Relaxed structures: Fm-3m Pt(110) on Pm-3m TlCl(110)

2 cells of Pt(110) on 1 of TlCl(110), with [001] along [001]; the film is strained by −3.5% and −3.5% in the plane and +6.9% along its normal. The learned potential PET-MAD placed the film on the substrate, for up to three pairs of terminations. DFT then relaxed up to 6 Å on each side of the interface, with the rest of the substrate held and the rest of the film rigid, and the same atoms of each slab alone.

The interface (7 Cl, 18 Pt and 7 Tl atoms), relaxed in r2SCAN+rVV10:
32
Lattice="3.7962 0 0 0 5.3686 0 0 0 43.2" pbc="T T F"
Tl 3.785 5.367 6.525
Cl 1.888 2.689 6.593
Cl 1.896 0 9.152
Tl 0.003 2.684 9.208
Tl 0 0 11.959
Cl 1.898 2.684 11.959
Cl 1.898 0 14.643
Tl 0 2.684 14.643
Tl 0 0 17.327
Cl 1.898 2.684 17.327
Tl 3.785 2.679 19.949
Cl 1.897 5.361 20
Cl 1.889 2.668 22.601
Tl 0.039 5.353 22.882
Pt 1.948 2.665 24.967
Pt 1.943 5.349 25.044
Pt 0.046 1.314 26.369
Pt 0.046 4.016 26.369
Pt 1.943 2.665 27.78
Pt 1.944 5.349 27.908
Pt 0.046 1.331 29.337
Pt 0.046 3.999 29.337
Pt 1.944 2.665 30.817
Pt 1.944 5.35 30.817
Pt 0.045 1.323 32.3
Pt 0.045 4.007 32.3
Pt 1.943 2.664 33.804
Pt 1.943 5.348 33.804
Pt 0.048 1.319 35.333
Pt 0.048 4.004 35.333
Pt 1.946 2.66 36.676
Pt 1.946 5.344 36.676

The slab of Pm-3m TlCl(110) alone (7 Cl and 7 Tl atoms), relaxed in r2SCAN+rVV10:
14
Lattice="3.7962 0 0 0 5.3686 0 0 0 30.24" pbc="T T F"
Tl 3.785 5.367 7.014
Cl 1.888 2.689 7.082
Cl 1.896 0 9.642
Tl 0.003 2.684 9.697
Tl 0 0 12.448
Cl 1.898 2.684 12.448
Cl 1.898 0 15.132
Tl 0 2.684 15.132
Tl 0 0 17.817
Cl 1.898 2.684 17.817
Tl 0.001 2.684 20.554
Cl 1.901 5.368 20.599
Cl 1.903 2.682 23.124
Tl 0.008 0 23.154

The strained slab of Fm-3m Pt(110) alone (18 Pt atoms), relaxed in r2SCAN+rVV10:
18
Lattice="3.7962 0 0 0 5.3686 0 0 0 25.6" pbc="T T F"
Pt 1.948 2.661 6.979
Pt 1.948 5.345 6.979
Pt 0.049 1.319 8.32
Pt 0.049 4.003 8.32
Pt 1.947 2.662 9.843
Pt 1.947 5.346 9.843
Pt 0.049 1.321 11.322
Pt 0.049 4.005 11.322
Pt 1.947 2.664 12.802
Pt 1.947 5.348 12.802
Pt 0.048 1.321 14.285
Pt 0.048 4.006 14.285
Pt 1.945 2.663 15.788
Pt 1.945 5.347 15.788
Pt 0.05 1.318 17.318
Pt 0.05 4.002 17.318
Pt 1.949 2.659 18.661
Pt 1.949 5.343 18.661
